Relaxed structures from a DFT study of gaseous Ti(NH2)3(NMe2); name: triamido(dimethylamido)titanium

They can include metastable forms and fragments. An ion may have rearranged or come apart. Learned potentials proposed many of the starting structures.

The neutral form of Ti(NH2)3(NMe2) (2 C, 12 H, 4 N and 1 Ti atoms, singlet), relaxed in ωB97X-D3(BJ):
19
pbc="F F F"
Ti -0.279 0.03 -0.886
N 1.304 0.043 -1.95
H 2.244 -0.068 -1.595
H 1.338 0.236 -2.943
N -1.386 1.574 -1.048
H -1.681 2.158 -0.277
H -1.702 1.98 -1.919
N -1.31 -1.484 -1.384
H -2.32 -1.512 -1.385
H -0.933 -2.308 -1.832
C -0.019 -1.145 1.901
N 0.231 -0.127 0.905
C 1.029 0.989 1.38
H -0.627 -1.951 1.467
H 0.927 -1.583 2.275
H -0.56 -0.73 2.774
H 1.18 1.727 0.573
H 0.537 1.513 2.222
H 2.029 0.659 1.721

The cation of Ti(NH2)3(NMe2) (2 C, 12 H, 4 N and 1 Ti atoms, charge +1, doublet), relaxed in ωB97X-D3(BJ):
19
pbc="F F F"
Ti -0.409 -0.867 0.589
N -0.455 -0.161 2.3
H 0.267 -0.301 3.001
H -1.238 0.329 2.722
N -2.069 -1.104 -0.197
H -2.936 -0.666 0.098
H -2.269 -1.782 -0.927
N 0.766 -2.279 0.363
H 0.664 -3.017 -0.327
H 1.522 -2.516 0.998
C 1.637 0.684 -1.284
N 0.408 0.714 -0.534
C -0.306 1.966 -0.572
H 2.335 1.437 -0.874
H 1.441 0.967 -2.334
H 2.095 -0.311 -1.24
H -0.593 2.196 -1.614
H -1.209 1.927 0.051
H 0.349 2.783 -0.22

The anion of Ti(NH2)3(NMe2) (2 C, 12 H, 4 N and 1 Ti atoms, charge -1, doublet), relaxed in ωB97X-D3(BJ):
19
pbc="F F F"
Ti -0.329 0.032 -0.937
N 1.23 0.527 -2.097
H 2.169 0.16 -1.991
H 1.142 0.863 -3.051
N -1.711 1.462 -1.167
H -2.677 1.379 -0.871
H -1.504 2.45 -1.271
N -1.229 -1.72 -1.311
H -1.869 -1.875 -2.082
H -0.875 -2.626 -1.023
C -0.246 -0.853 1.966
N 0.411 -0.132 0.91
C 1.468 0.7 1.418
H -1.059 -1.475 1.556
H 0.449 -1.532 2.52
H -0.695 -0.18 2.738
H 1.948 1.254 0.593
H 1.111 1.453 2.163
H 2.265 0.112 1.936
